Relaxed surfaces of La6Rh3Pd (P21/m)

Miller indices refer to the conventional cell with roughly a = 11.8 Å, b = 4.1 Å, c = 11.9 Å, beta = 110.6°. A slab's termination, or an adsorbate's site, needn't be the most stable one. Unless it was free, the lattice is the bulk crystal's, which may come from another functional.

A (10-2) slab (24 La, 4 Pd and 12 Rh atoms), relaxed in PBEsol with the first 16 atoms held:
40
Lattice="4.1282 0 0 0 22.5456 0 0 0 26.744" pbc="T T F"
La 1.032 20.564 11.562
La 3.096 9.112 11.662
La 3.096 1.278 11.777
La 3.096 5.243 11.785
Rh 1.032 7.272 11.811
La 3.096 17.053 12.004
La 1.032 13.183 12.188
Pd 1.032 3.101 12.956
Pd 3.096 21.439 13.788
La 3.096 11.357 14.556
La 1.032 7.487 14.74
Rh 3.096 17.268 14.933
La 1.032 0.716 14.967
La 1.032 19.297 14.959
La 1.032 15.428 15.082
La 3.096 3.976 15.182
La 3.096 21.722 8.556
Pd 3.096 9.075 8.785
La 1.032 17.939 8.826
La 1.032 6.935 8.96
La 1.032 11.065 8.95
La 1.032 3.103 9.059
Rh 3.096 4.884 9.068
La 3.096 14.412 9.291
Rh 1.032 0.389 9.959
Rh 3.096 19.286 10.031
Rh 1.032 15.647 10.621
Rh 3.096 11.933 10.709
Rh 1.032 12.607 16.035
Rh 3.096 8.893 16.123
Rh 1.032 5.254 16.713
Rh 3.096 1.605 16.785
La 1.032 10.128 17.453
Rh 1.032 19.656 17.676
La 3.096 21.437 17.685
La 3.096 13.475 17.794
La 3.096 17.605 17.784
La 3.096 6.601 17.918
Pd 1.032 15.465 17.959
La 1.032 2.818 18.188

A (20-1) slab (24 La, 4 Pd and 12 Rh atoms), relaxed in PBEsol with the first 18 atoms held:
40
Lattice="4.1282 0 0 0 22.8921 0 0 0 25.3283" pbc="T T F"
La 1.032 2.017 10.928
La 1.032 6.362 10.939
Rh 3.096 0.015 11.016
La 1.032 10.221 11.212
La 1.032 13.884 11.26
La 3.096 17.272 11.293
Rh 3.096 8.353 11.427
La 1.032 20.982 11.379
Pd 3.096 4.304 11.63
Pd 1.032 16.854 13.698
La 3.096 0.176 13.949
Rh 1.032 12.804 13.901
La 1.032 3.885 14.035
La 3.096 7.273 14.069
La 3.096 10.936 14.116
Rh 1.032 21.142 14.312
La 3.096 14.795 14.389
La 3.096 19.14 14.401
Pd 1.032 6.393 8.131
La 3.096 0.508 8.2
Rh 1.032 2.344 8.235
La 3.096 12.368 8.211
La 1.032 16.102 8.208
La 3.096 4.296 8.425
La 3.096 8.57 8.433
La 3.096 19.662 8.365
Rh 1.032 10.636 8.473
Rh 3.096 14.884 9.619
Rh 1.032 18.546 9.689
Rh 3.096 2.611 15.639
Rh 1.032 6.273 15.709
Rh 3.096 10.521 16.855
La 1.032 12.587 16.895
La 1.032 16.861 16.904
La 1.032 1.495 16.963
La 3.096 5.055 17.12
La 1.032 8.789 17.117
Rh 3.096 18.814 17.094
La 1.032 20.649 17.128
Pd 3.096 14.764 17.197

A (211) slab (48 La, 8 Pd and 24 Rh atoms), relaxed in PBEsol with the first 32 atoms held:
80
Lattice="12.7867 0 0 1.3032 14.411 0 0 0 27.2641" pbc="T T F"
Rh 7.205 4.456 11.391
La 13.001 14.279 11.507
La 12.849 7.249 11.584
La 6.542 14.116 11.612
La 6.391 7.086 11.689
Rh 10.883 2.498 11.805
Rh 2.956 1.407 12.026
La 9.876 5.207 11.952
Pd 9.968 8.394 12.192
La 7.917 10.574 12.315
La 0.864 3.307 12.361
La 2.006 10.25 12.795
Rh 5.379 11.827 12.986
Rh 12.68 12.024 13.224
La 3.266 13.601 13.415
La 3.105 6.132 13.849
La 10.141 13.277 13.896
Pd 6.787 1.046 14.018
Rh 1.012 8.033 14.184
La 6.88 4.232 14.258
Rh 5.872 6.941 14.406
La 10.365 2.354 14.521
La 3.906 2.191 14.627
La 11.517 9.734 14.598
La 5.058 9.572 14.703
Rh 9.55 4.984 14.819
Rh 1.624 3.893 15.041
La 8.543 7.693 14.967
Pd 8.636 10.879 15.207
La 6.584 13.059 15.329
La 12.318 5.793 15.376
La 13.46 12.735 15.809
La 5.692 0.995 7.965
La 12.641 8.402 8.056
Pd 10.609 10.512 8.305
Rh 4.246 3.079 8.406
La 10.775 13.725 8.375
Rh 8.365 1.897 8.517
La 7.146 4.336 8.63
La 1.546 11.999 8.581
La 7.718 11.56 8.691
La 1.61 4.747 8.78
Rh 13.443 14.398 8.824
La 10.999 2.809 8.998
Rh 5.564 13.28 9.04
La 2.25 0.877 9.348
Pd 11.511 6.045 9.278
La 9.158 8.096 9.432
La 3.431 7.834 9.613
Rh 6.738 9.276 9.931
Rh 1.325 9.591 10.05
La 4.596 11.063 10.477
La 11.483 10.79 10.914
La 4.484 3.58 10.999
Pd 9.382 12.939 10.964
Rh 2.436 5.644 11.088
La 8.189 1.738 11.282
Rh 4.044 14.258 16.05
La 0.527 1.716 16.341
Rh 11.337 14.405 16.431
La 7.53 1.259 16.935
Pd 5.509 3.467 16.945
La 1.77 8.686 16.883
La 5.622 6.767 17.217
Rh 12.346 10.47 17.262
Rh 4.6 9.542 17.388
Rh 10.397 2.598 17.513
La 2.595 4.57 17.537
La 8.824 4.812 17.515
La 10.173 12.094 17.485
Rh 8.282 7.535 17.726
La 3.838 12.064 17.72
Rh 13.093 6.413 17.936
La 7.206 10.12 17.887
Pd 7.102 13.221 18.027
La 10.995 8.277 18.198
La 3.875 1.158 18.276
Rh 1.311 2.327 18.785
La 11.352 0.557 18.892
La 12.171 4.221 19.119

A (100) slab (12 La, 2 Pd and 6 Rh atoms), relaxed in PBEsol with the first 7 atoms held:
20
Lattice="4.1282 0 0 0 12.1019 0 0 0 25.7102" pbc="T T F"
Pd 3.096 6.115 11.06
La 1.032 3.775 11.556
La 3.096 9.895 11.749
Rh 3.096 2.067 12.605
La 1.032 6.917 13.365
Rh 1.032 9.739 13.588
La 1.032 0.561 13.858
La 1.032 11.059 7.738
La 3.096 4.082 8.373
Rh 1.032 2.42 8.958
Rh 3.096 9.866 8.956
La 1.032 7.604 9.511
La 3.096 0.852 10.09
La 3.096 3.704 14.805
Rh 3.096 6.451 15.509
La 3.096 9.424 15.644
Rh 1.032 2.533 16.343
Pd 1.032 11.48 16.493
La 1.032 5.637 17.112
La 3.096 1.184 17.518

A (20-3) slab (36 La, 6 Pd and 18 Rh atoms), relaxed in PBEsol with the first 25 atoms held:
60
Lattice="4.1282 0 0 0 35.3234 0 0 0 29.1784" pbc="T T F"
La 1.032 17.739 12.464
Rh 1.032 23.059 12.712
La 1.032 0.7 12.796
Pd 3.096 9.107 12.978
La 3.096 31.922 12.965
Rh 1.032 30.133 13.423
La 3.096 14.353 13.493
Rh 3.096 19.417 13.474
La 3.096 28.13 13.74
La 1.032 11.103 13.832
La 3.096 24.22 14.402
La 1.032 7.194 14.495
La 1.032 20.97 14.741
Rh 3.096 5.19 14.811
Rh 1.032 15.906 14.76
La 1.032 3.401 15.269
Pd 1.032 26.216 15.256
La 3.096 34.624 15.439
Rh 3.096 12.264 15.522
La 3.096 17.585 15.77
La 1.032 30.84 16.273
Rh 1.032 0.838 16.522
La 1.032 13.802 16.605
La 3.096 9.7 16.775
Pd 3.096 22.209 16.788
La 3.096 8.519 7.9
La 1.032 4.898 8.763
Rh 1.032 9.943 9.082
Rh 3.096 6.398 9.737
La 3.096 1.516 9.795
La 1.032 33.417 9.951
Pd 3.096 31.425 10.132
La 3.096 11.354 10.505
La 1.032 29.335 10.671
Rh 1.032 2.938 10.928
La 1.032 8.046 11
Rh 3.096 27.326 11.128
La 1.032 25.56 11.408
Rh 3.096 34.564 11.531
La 3.096 21.545 11.607
Pd 1.032 13.065 11.731
La 3.096 4.607 12.045
Rh 1.032 7.966 17.113
La 3.096 27.429 17.266
Rh 3.096 32.49 17.407
La 3.096 5.977 17.597
La 1.032 24.203 17.665
Pd 1.032 3.92 18.113
La 3.096 1.931 18.226
La 1.032 20.46 18.336
La 1.032 33.939 18.474
Rh 1.032 28.981 18.565
Rh 3.096 18.406 18.657
La 1.032 16.733 19.045
Rh 3.096 25.429 19.295
La 3.096 30.511 19.538
La 1.032 26.893 20.456
La 3.096 23.073 20.793
Rh 1.032 21.223 21.004
La 3.096 19.404 21.343

A (11-2) slab (48 La, 8 Pd and 24 Rh atoms), relaxed in PBEsol with the first 30 atoms held:
80
Lattice="12.5798 0 0 5.8364 13.0058 0 0 0 29.2987" pbc="T T F"
Rh 9.36 5.286 12.372
La 11.977 6.327 12.828
La 2.862 4.238 12.881
La 15.196 8.477 12.898
La 5.851 10.769 12.893
La 5.653 1.517 13.023
La 8.501 7.991 13.01
La 11.736 10.284 13.006
La 14.954 12.433 13.076
Rh 11.735 0.469 13.532
Rh 5.581 4.192 13.992
Pd 8.754 10.794 14.037
La 1.899 0.748 14.469
La 11.517 3.088 14.474
Rh 12.874 8.248 14.61
Rh 12.703 12.431 14.688
La 8.224 4.585 14.824
La 5.262 6.925 14.83
Rh 1.58 3.481 15.307
Pd 16.823 9.885 15.261
Rh 8.005 7.204 15.767
La 10.623 8.246 16.223
La 14.087 6.156 16.276
La 13.841 10.395 16.293
La 17.076 12.688 16.288
La 4.299 3.435 16.418
La 7.146 9.909 16.406
La 10.382 12.202 16.401
La 7.763 1.346 16.471
Rh 10.381 2.387 16.927
La 6.217 4.4 7.938
La 9.744 2.251 8.565
Pd 6.873 6.842 9.277
La 13.606 4.6 9.359
La 7.907 9.392 9.385
La 4.064 2.062 9.54
La 4.03 7.362 9.518
La 12.948 8.594 9.614
Rh 3.881 4.708 9.727
La 9.609 5.84 9.668
La 16.452 11.198 9.691
La 12.935 12.739 9.718
Rh 7.054 2.537 9.797
Rh 11.189 10.765 10.196
Rh 6.404 11.504 10.214
Rh 11.216 3.693 10.489
La 12.674 1.257 11.027
Pd 10.386 8.329 10.952
Rh 14.392 6.492 11.085
Rh 14.127 10.592 11.159
La 9.066 11.979 11.352
La 6.341 5.033 11.503
Pd 5.843 8.081 11.715
La 9.078 2.563 11.873
Rh 2.913 1.616 11.959
Rh 4.248 6.057 17.34
La 10.663 5.11 17.426
Pd 7.154 12.597 17.584
La 13.4 2.639 17.796
La 3.931 8.7 17.947
Rh 11.45 10.086 18.14
Rh 5.349 1.181 18.213
La 7.067 6.416 18.272
Pd 15.192 12.35 18.347
Rh 8.525 3.98 18.809
Rh 6.594 9.174 19.084
Rh 14.388 9.913 19.102
Rh 12.687 5.136 19.501
La 10.132 1.833 19.63
Rh 3.28 2.965 19.571
La 12.643 7.939 19.581
La 9.125 9.481 19.608
La 12.63 12.085 19.685
La 3.131 0.311 19.781
La 3.097 5.61 19.759
La 6.135 3.073 19.939
La 5.09 11.287 19.914
Pd 12.868 0.831 20.021
La 9.996 5.422 20.734
La 13.524 3.273 21.361

A (013) slab (48 La, 8 Pd and 24 Rh atoms), relaxed in PBEsol with the first 38 atoms held:
80
Lattice="11.8831 0 0 -4.2705 16.7808 0 0 0 26.5114" pbc="T T F"
Rh 3.538 7.936 11.23
Rh -0.899 5.416 11.532
Rh 7.701 2.712 11.633
La 10.499 2.667 11.584
La -1.091 8.316 11.645
La 8.081 5.563 11.693
Pd -0.107 11.146 11.681
La 5.741 13.951 11.69
La 2.79 16.72 11.659
La 1.872 5.876 12.036
Pd 7.719 8.682 12.045
La -0.468 14.264 12.033
Rh 4.182 0.335 12.093
La 1.384 0.38 12.142
La 4.823 3.108 12.066
La 8.704 11.511 12.08
Rh -3.372 14.412 12.194
Rh 4.074 11.891 12.496
La 2.334 9.665 13.12
La 5.279 7.116 13.391
Rh 3.538 4.89 14.015
Rh 10.984 2.369 14.318
La -1.091 5.27 14.431
La 2.79 13.673 14.445
Rh 3.431 16.446 14.419
La 6.228 16.401 14.369
La 8.081 2.516 14.478
Pd -0.107 8.099 14.466
La 5.741 10.904 14.476
La 1.872 2.83 14.821
Pd 7.719 5.635 14.831
La -0.468 11.218 14.819
La 4.823 0.061 14.852
La 8.704 8.464 14.866
La -2.886 14.114 14.928
Rh -0.088 14.069 14.878
Rh 8.511 11.365 14.979
Rh 4.074 8.844 15.282
La 5.314 12.805 7.961
Rh 3.618 11.096 8.519
La -1.428 5.8 8.802
La 7.106 3.178 8.949
Rh -1.05 8.614 8.923
La -1.059 11.367 8.94
Rh 7.646 5.875 8.998
La 8.06 8.676 9.03
La 10.065 0.17 9.099
La 1.541 3.272 9.174
Pd -0.272 14.18 9.182
La 3.908 0.477 9.326
La 1.783 8.868 9.263
Rh 4.231 3.384 9.381
La 4.837 6.103 9.367
Pd 7.687 11.776 9.444
La -3.154 14.573 9.377
Rh 0.91 0.734 9.456
Rh 4.287 15.025 9.584
La 2.349 12.736 10.252
La 5.24 10.142 10.648
La 2.372 6.639 15.864
La 5.264 4.045 16.26
Rh 3.326 1.755 16.927
La 10.767 2.208 17.135
Pd -0.074 5.004 17.067
La 2.776 10.678 17.145
Rh 3.382 13.396 17.13
Rh 6.702 16.047 17.056
La 5.83 7.913 17.248
La 3.704 16.303 17.186
Pd 7.885 2.601 17.329
La 6.071 13.509 17.337
La -2.453 16.611 17.412
La -0.447 8.105 17.481
Rh -0.033 10.906 17.513
La 8.672 5.414 17.571
Rh 8.663 8.167 17.589
La 0.507 13.603 17.562
La 9.04 10.98 17.709
Rh 3.995 5.684 17.993
La 2.299 3.976 18.55

A (10-1) slab (24 La, 4 Pd and 12 Rh atoms), relaxed in PBEsol with the first 24 atoms held:
40
Lattice="4.1282 0 0 0 13.6445 0 0 0 35.5451" pbc="T T F"
Rh 1.032 1.808 12.394
Pd 3.096 8.427 12.581
La 1.032 10.582 12.844
La 3.096 3.703 12.895
Rh 3.096 12.169 14.142
La 1.032 7.013 14.571
La 1.032 0.303 14.753
Rh 3.096 5.178 15.435
La 3.096 10.057 16.061
La 1.032 3.588 16.374
Rh 1.032 8.467 17
La 3.096 13.341 17.682
La 3.096 6.631 17.863
Rh 1.032 1.476 18.292
La 1.032 9.942 19.539
La 3.096 3.062 19.591
Pd 1.032 5.217 19.854
Rh 3.096 11.836 20.041
La 1.032 0.037 20.824
La 3.096 6.978 21.473
Rh 1.032 8.823 22.256
Pd 3.096 1.797 22.443
La 1.032 3.952 22.706
La 3.096 10.717 22.757
La 3.096 6.299 7.9
Rh 1.032 7.999 8.66
La 3.096 9.77 9.633
La 1.032 2.987 9.742
Rh 3.096 4.747 10.208
Pd 1.032 11.802 10.274
La 1.032 6.713 11.007
La 3.096 13.605 11.555
Rh 3.096 5.538 23.937
La 1.032 0.523 24.421
La 1.032 7.277 24.648
Rh 3.096 12.286 25.303
La 3.096 3.71 26.053
La 1.032 10.782 26.131
Rh 1.032 2.003 26.773
La 3.096 0.348 27.609

A (30-4) slab (48 La, 8 Pd and 24 Rh atoms), relaxed in PBEsol with the first 49 atoms held:
80
Lattice="4.1282 0 0 0 48.575 0 0 0 31.0763" pbc="T T F"
La 3.096 12.766 12.15
La 1.032 37.768 12.393
La 1.032 47.676 12.526
Pd 1.032 4.371 12.628
La 3.096 23.239 12.667
Rh 1.032 42.628 12.942
Rh 1.032 14.384 13.109
La 1.032 9.06 13.279
Rh 1.032 21.492 13.263
La 1.032 33.922 13.36
La 3.096 19.519 13.736
Rh 3.096 31.949 13.833
La 3.096 44.381 13.817
Rh 3.096 39.057 13.987
Rh 3.096 10.813 14.155
La 1.032 30.202 14.43
Pd 3.096 0.496 14.469
La 3.096 5.766 14.57
La 3.096 15.674 14.703
La 3.096 26.127 14.92
La 1.032 40.675 14.946
La 1.032 2.553 15.163
La 1.032 12.461 15.296
Pd 1.032 17.731 15.398
La 3.096 36.6 15.437
Rh 1.032 7.413 15.712
Rh 1.032 27.744 15.879
La 1.032 22.421 16.049
Rh 1.032 34.852 16.034
La 1.032 47.282 16.13
La 3.096 32.88 16.506
La 3.096 9.166 16.587
Rh 3.096 45.31 16.603
Rh 3.096 3.843 16.757
Rh 3.096 24.174 16.925
Pd 3.096 13.856 17.239
La 1.032 43.562 17.2
La 3.096 19.126 17.34
La 3.096 29.034 17.473
La 1.032 5.46 17.716
La 3.096 39.487 17.69
La 1.032 15.913 17.933
La 1.032 25.821 18.066
La 3.096 1.385 18.207
Pd 1.032 31.091 18.168
Rh 1.032 20.774 18.482
Rh 1.032 41.105 18.65
La 1.032 35.781 18.819
Rh 1.032 48.213 18.804
La 1.032 6.809 7.87
Rh 3.096 5.02 8.352
La 1.032 3.195 8.708
La 3.096 47.974 9.323
La 3.096 9.653 9.951
Rh 1.032 0.947 10.369
Rh 1.032 8.015 10.469
La 1.032 44.393 10.565
La 1.032 20.307 10.683
La 3.096 5.99 10.95
Rh 3.096 18.502 11.166
Rh 3.096 46.012 11.363
La 1.032 16.668 11.516
La 3.096 2.298 11.915
La 3.096 41.099 11.907
Pd 3.096 35.842 12.615
La 3.096 22.458 19.285
La 3.096 46.315 19.317
Rh 3.096 17.352 19.357
Pd 3.096 27.274 19.713
Rh 3.096 37.514 19.833
Pd 1.032 44.296 20.004
La 3.096 32.375 20.053
La 3.096 42.325 20.252
La 1.032 18.846 20.464
La 1.032 29.108 20.781
La 1.032 39.034 20.778
Rh 1.032 34.117 21.206
Rh 3.096 30.625 22.098
La 3.096 35.669 22.101
La 1.032 32.127 23.182

A (31-1) slab (48 La, 8 Pd and 24 Rh atoms), relaxed in PBEsol with the first 36 atoms held:
80
Lattice="12.7867 0 0 -4.8196 15.2023 0 0 0 28.793" pbc="T T F"
La -0.423 5.889 12.271
Pd 1.847 14.314 12.302
La 5.905 5.763 12.419
Rh 5.677 12.293 12.4
Rh 0.096 8.601 12.482
La 0.421 11.472 12.635
La 2.629 3.908 12.695
La 5.948 1.94 12.982
La 9.505 3.389 12.953
La 0.037 1.421 13.241
La -2.575 9.059 13.301
Rh 4.955 8.239 13.535
Rh -2.25 11.931 13.453
La 4.727 14.769 13.516
Pd 8.786 6.217 13.634
La -1.731 14.643 13.664
Rh -0.744 3.891 14.283
La 7.769 12.377 14.328
Rh 4.742 4.102 14.51
La 4.196 10.819 14.465
La 0.91 8.553 15.129
Pd 7.999 1.777 15.159
La 7.238 8.427 15.277
Rh 1.429 11.265 15.34
Rh 7.01 14.957 15.258
La 1.754 14.137 15.492
La 3.962 6.572 15.552
La 7.28 4.604 15.84
La 10.837 6.054 15.811
La 1.369 4.086 16.098
La -1.242 11.723 16.158
Rh -0.917 14.595 16.311
La 10.88 2.231 16.374
Rh 6.288 10.903 16.393
La 4.421 2.105 16.522
Pd -2.668 8.882 16.491
Rh 2.485 3.191 7.998
La 1.596 5.387 8.852
La 10.796 3.453 9.449
La 4.752 3.419 9.558
La 1.375 1.606 9.72
Rh -1.277 5.892 9.666
La -0.863 8.799 9.83
Pd 0.165 11.704 9.876
La 8.211 0.852 10.217
La -0.228 14.53 10.197
La 8.895 6.499 10.499
La 6.872 14.012 10.526
Rh 9.214 9.2 10.713
La -2.851 11.873 10.743
Pd 7.558 3.607 10.805
Rh 3.584 5.695 10.757
La 3.349 12.3 10.821
Rh 10.627 1.266 11.298
Rh -3.275 14.505 11.265
Rh 3.499 1.486 11.564
La 6.555 9.683 11.575
La 2.812 8.107 11.691
La -3.634 15.089 17.102
Rh 0.499 6.508 17.229
La 5.41 13.513 17.218
Rh 6.158 6.727 17.495
Rh 2.454 8.69 17.528
Rh 0.414 2.298 18.036
Pd 9.227 4.387 17.988
La 8.616 10.896 17.972
La 2.03 11.323 18.05
Rh 2.751 13.996 18.08
La 7.89 1.494 18.294
La 5.094 9.184 18.267
La 8.573 7.141 18.576
La -0.593 8.666 18.596
Pd -0.986 11.492 18.917
La 0.042 14.397 18.963
Rh 5.275 2.101 19.127
La 2.623 6.387 19.073
La -0.754 4.574 19.235
La 5.989 4.541 19.344
La 2.402 2.606 19.941
Rh 1.513 4.802 20.795

A (111) slab (36 La, 6 Pd and 18 Rh atoms), relaxed in PBEsol:
60
Lattice="12.5798 0 0 -2.6793 12.5028 0 0 0 26.2661" pbc="T T F"
Pd 10.771 7.798 8.365
La 9.355 10.717 8.403
La 2.852 1.28 8.523
La 1.286 6.736 8.811
La 10.698 4.834 8.853
La 6.824 3.42 8.991
La 7.944 7.267 9.12
Rh 9.43 2.487 9.472
Rh 0.844 4.265 9.465
Rh 7.02 9.885 9.464
Rh 5.699 5.804 9.692
Rh -1.054 11.633 9.695
Rh 5.084 1.43 9.851
La 8.245 0.023 10.076
La 12.095 1.7 10.205
La 4.579 8.318 10.424
La 3.533 4.17 10.649
La 1.729 11.124 10.626
La -1.321 8.758 10.913
Pd 9.775 6.181 11.388
Pd 1.573 8.056 11.369
La 7.714 9.901 12.011
La 0.145 5.281 12.084
La 9.335 3.197 12.172
La 6.664 5.716 12.391
La -1.146 12.329 12.366
La 5.702 1.724 12.607
Rh -0.442 2.553 12.844
Rh 8.418 0.533 12.909
Rh 5.586 8.283 12.998
Rh 4.314 4.219 13.268
Rh 10.343 9.949 13.423
Rh 1.483 11.97 13.357
La 4.199 10.779 13.659
La 11.046 0.174 13.9
La 3.237 6.786 13.876
La 0.566 9.306 14.094
La 9.755 7.222 14.182
La 2.187 2.601 14.255
Pd 8.328 4.447 14.897
Pd 0.125 6.322 14.878
La 11.221 3.745 15.353
La 8.171 1.378 15.64
La 6.367 8.333 15.617
La 5.322 4.185 15.842
La -2.195 10.803 16.061
La 1.656 12.48 16.19
Rh 4.816 11.073 16.415
Rh 10.954 0.869 16.572
Rh 4.201 6.699 16.574
Rh 2.88 2.618 16.803
Rh 9.056 8.237 16.801
Rh 0.47 10.016 16.794
La 1.957 5.236 17.146
La 3.077 9.083 17.276
La -0.797 7.669 17.413
La 8.614 5.767 17.455
La 7.048 11.222 17.743
La 0.545 1.786 17.863
Pd -0.871 4.705 17.901

A (10-1) slab (24 La, 4 Pd and 12 Rh atoms), relaxed in PBEsol:
40
Lattice="4.1282 0 0 0 13.6445 0 0 0 34.7148" pbc="T T F"
La 3.096 7.391 8.08
La 1.032 3.783 8.511
La 3.096 10.858 9.054
Rh 1.032 8.94 9.268
Pd 3.096 2.087 9.52
Rh 3.096 5.158 9.822
La 1.032 0.314 10.76
La 1.032 6.677 11.008
Rh 3.096 12.056 11.519
La 3.096 3.295 12.182
La 1.032 10.234 12.191
Rh 1.032 1.69 13.277
La 3.096 6.65 14.007
La 3.096 13.465 14.012
Rh 1.032 8.426 14.561
La 1.032 3.311 15.675
La 3.096 10.077 15.746
Pd 1.032 12.259 16.152
Rh 3.096 5.174 16.331
La 1.032 7.04 17.094
La 3.096 0.359 17.621
Rh 1.032 2.226 18.384
Pd 3.096 8.785 18.562
La 3.096 4.088 19.04
La 1.032 10.967 18.969
Rh 3.096 12.618 20.154
La 1.032 0.75 20.707
La 1.032 7.578 20.703
Rh 3.096 5.709 21.438
La 1.032 4.104 22.533
La 3.096 10.809 22.524
Rh 1.032 8.988 23.196
La 3.096 0.722 23.706
La 3.096 7.085 23.955
Rh 1.032 2.241 24.893
Pd 1.032 5.313 25.195
Rh 3.096 12.104 25.447
La 1.032 10.186 25.661
La 3.096 3.616 26.204
La 1.032 0.008 26.635

A (10-1) slab (36 La, 6 Pd and 18 Rh atoms), relaxed in PBEsol:
60
Lattice="4.1282 0 0 0 13.6445 0 0 0 44.5765" pbc="T T F"
La 3.096 7.434 8.082
La 1.032 3.843 8.53
La 3.096 10.909 9.039
Rh 1.032 8.991 9.252
Pd 3.096 2.149 9.54
Rh 3.096 5.214 9.845
La 1.032 0.367 10.762
La 1.032 6.742 11.015
Rh 3.096 12.103 11.508
La 3.096 3.338 12.204
La 1.032 10.286 12.173
Rh 1.032 1.728 13.287
La 3.096 6.66 13.991
La 3.096 13.502 14.012
Rh 1.032 8.442 14.539
La 1.032 3.319 15.71
La 3.096 10.09 15.697
Pd 1.032 12.283 16.116
Rh 3.096 5.197 16.328
La 1.032 7.078 17.068
La 3.096 0.379 17.643
Rh 1.032 2.199 18.449
Pd 3.096 8.832 18.663
La 1.032 10.976 18.855
La 3.096 4.073 19.01
Rh 3.096 12.56 20.173
La 1.032 7.386 20.644
La 1.032 0.693 20.801
Rh 3.096 5.555 21.534
La 3.096 10.432 22.054
La 1.032 3.982 22.522
Rh 1.032 8.859 23.043
La 3.096 0.076 23.776
La 3.096 7.027 23.933
Rh 1.032 1.854 24.404
La 1.032 10.341 25.567
La 3.096 3.438 25.722
Pd 1.032 5.582 25.913
Rh 3.096 12.215 26.128
La 1.032 0.39 26.933
La 3.096 7.336 27.509
Rh 1.032 9.217 28.248
Pd 3.096 2.131 28.46
La 1.032 4.324 28.879
La 3.096 11.095 28.867
Rh 3.096 5.972 30.038
La 1.032 0.911 30.565
La 1.032 7.754 30.585
Rh 3.096 12.686 31.289
La 3.096 4.128 32.403
La 1.032 11.076 32.373
Rh 1.032 2.311 33.068
La 3.096 7.672 33.561
La 3.096 0.403 33.814
Rh 1.032 9.2 34.731
Pd 1.032 12.265 35.037
Rh 3.096 5.423 35.325
La 1.032 3.505 35.538
La 3.096 10.571 36.046
La 1.032 6.98 36.495

A (30-2) slab (36 La, 6 Pd and 18 Rh atoms), relaxed in PBEsol with the first 26 atoms held:
60
Lattice="4.1282 0 0 0 35.6929 0 0 0 28.9782" pbc="T T F"
Pd 1.032 32.246 12.152
Rh 3.096 11.122 12.282
Rh 1.032 21.467 12.282
La 1.032 13 12.378
La 3.096 30.102 12.495
La 1.032 16.605 13.028
La 3.096 34.385 13.221
La 3.096 2.641 13.423
Rh 1.032 0.682 13.464
La 3.096 19.941 13.618
La 1.032 6.285 14.119
La 1.032 23.586 14.315
Rh 3.096 25.545 14.273
La 1.032 27.535 14.516
La 3.096 9.622 14.71
La 1.032 31.818 15.242
La 3.096 13.227 15.36
Rh 3.096 4.76 15.456
Rh 1.032 15.105 15.455
Pd 3.096 29.674 15.586
Pd 1.032 19.132 15.922
Rh 1.032 8.354 16.052
Rh 3.096 33.701 16.052
La 1.032 35.58 16.148
La 3.096 16.988 16.265
La 1.032 3.491 16.798
La 3.096 3.723 7.921
Rh 1.032 5.572 8.196
La 3.096 7.529 8.673
Pd 1.032 9.654 8.759
La 3.096 11.778 9.376
Rh 1.032 13.828 9.737
La 3.096 15.583 9.769
La 1.032 19.291 10.396
La 1.032 1.039 10.595
Rh 3.096 2.869 10.557
La 1.032 4.975 10.797
La 3.096 22.77 11.13
La 1.032 9.218 11.537
La 3.096 26.438 11.545
Rh 3.096 17.852 11.571
Pd 3.096 7.085 11.874
Rh 1.032 28.235 11.897
La 3.096 21.311 17.044
La 3.096 25.253 17.08
La 3.096 6.903 17.3
Rh 1.032 23.408 17.453
La 1.032 28.993 17.822
La 1.032 10.589 17.941
Rh 3.096 12.342 17.978
La 1.032 14.381 18.373
La 3.096 32.506 18.551
Pd 3.096 16.482 19.025
La 1.032 18.599 19.066
Rh 3.096 27.37 19.127
Rh 3.096 20.49 19.604
Rh 1.032 31.021 19.699
La 1.032 22.286 20.029
La 1.032 25.975 20.144
La 3.096 29.622 20.922

A (21-2) slab (48 La, 8 Pd and 24 Rh atoms), relaxed in PBEsol with the first 32 atoms held:
80
Lattice="13.6445 0 0 -6.6299 12.8616 0 0 0 29.0725" pbc="T T F"
Rh 5.539 11.933 12.217
La 3.588 2.107 12.367
La 0.037 8.17 12.676
La 6.631 4.575 12.994
La -2.927 10.977 13.017
La -0.303 4.435 13.11
Pd 1.797 10.736 13.219
Pd 5.217 7.426 13.299
La 0.303 0.865 13.407
La 7.013 0.725 13.524
La -3.703 7.185 13.5
La 6.978 9.992 13.842
La 10.057 3.193 14.151
Rh 1.476 6.229 14.301
Rh 5.178 2.712 14.553
La 3.952 12.262 14.633
Rh -1.808 8.894 14.761
Rh -4.821 11.917 14.922
La 3.062 8.549 15.05
Rh 8.467 5.238 15.13
Rh 12.169 1.722 15.382
La 3.588 4.757 15.532
La 0.037 10.82 15.841
La 3.703 0.765 16.183
La 6.631 7.225 16.159
La -0.303 7.085 16.276
Pd 8.427 0.525 16.384
Pd 5.217 10.076 16.464
La 0.303 3.515 16.573
La 7.013 3.375 16.689
La -3.703 9.835 16.666
La 6.978 12.642 17.007
La 3.262 10.641 8.046
Rh -1.862 4.006 8.483
La 4.096 6.917 8.567
Rh 1.876 12.48 8.796
La 2.897 3.172 8.947
Rh 5.33 9.109 9.164
La -0.012 5.811 9.491
La -3.032 12.239 9.459
La -0.727 2.14 9.689
La 6.678 2.037 9.838
Pd 1.879 8.137 10.016
La -2.931 8.317 9.992
La 7.179 11.239 10.14
Rh 1.729 0.94 10.314
La 9.991 4.456 10.341
Pd 5.068 4.602 10.32
La 0.407 10.917 10.454
La 6.974 7.445 10.798
La 9.927 0.353 11.088
Rh 1.315 3.647 11.08
Rh 5.307 0.055 11.397
Rh -1.872 6.338 11.571
Rh -4.795 9.327 11.592
La 3.957 9.54 11.562
Rh 8.45 2.575 11.895
La 2.99 5.864 11.906
La 10.136 5.814 17.211
Rh 1.287 8.979 17.533
La 10.561 1.665 17.832
Rh 5.05 5.412 17.824
Rh -1.801 11.681 17.991
Rh 1.832 1.722 18.213
Rh 4.874 8.144 18.423
La 3.259 10.729 18.394
Rh 8.711 7.832 18.488
Rh -1.8 4.039 18.722
La 6.871 0.527 18.81
La 2.57 6.8 18.893
Pd 8.981 3.762 18.962
La 3.818 3.388 19.228
Rh 1.106 4.527 19.155
La 6.776 9.619 19.217
La -0.798 9.576 19.261
Pd 5.515 12.472 19.402
La 7.223 5.934 19.593
La -3.865 12.464 19.617
La -1.117 5.976 20.095
La -0.162 2.219 20.166
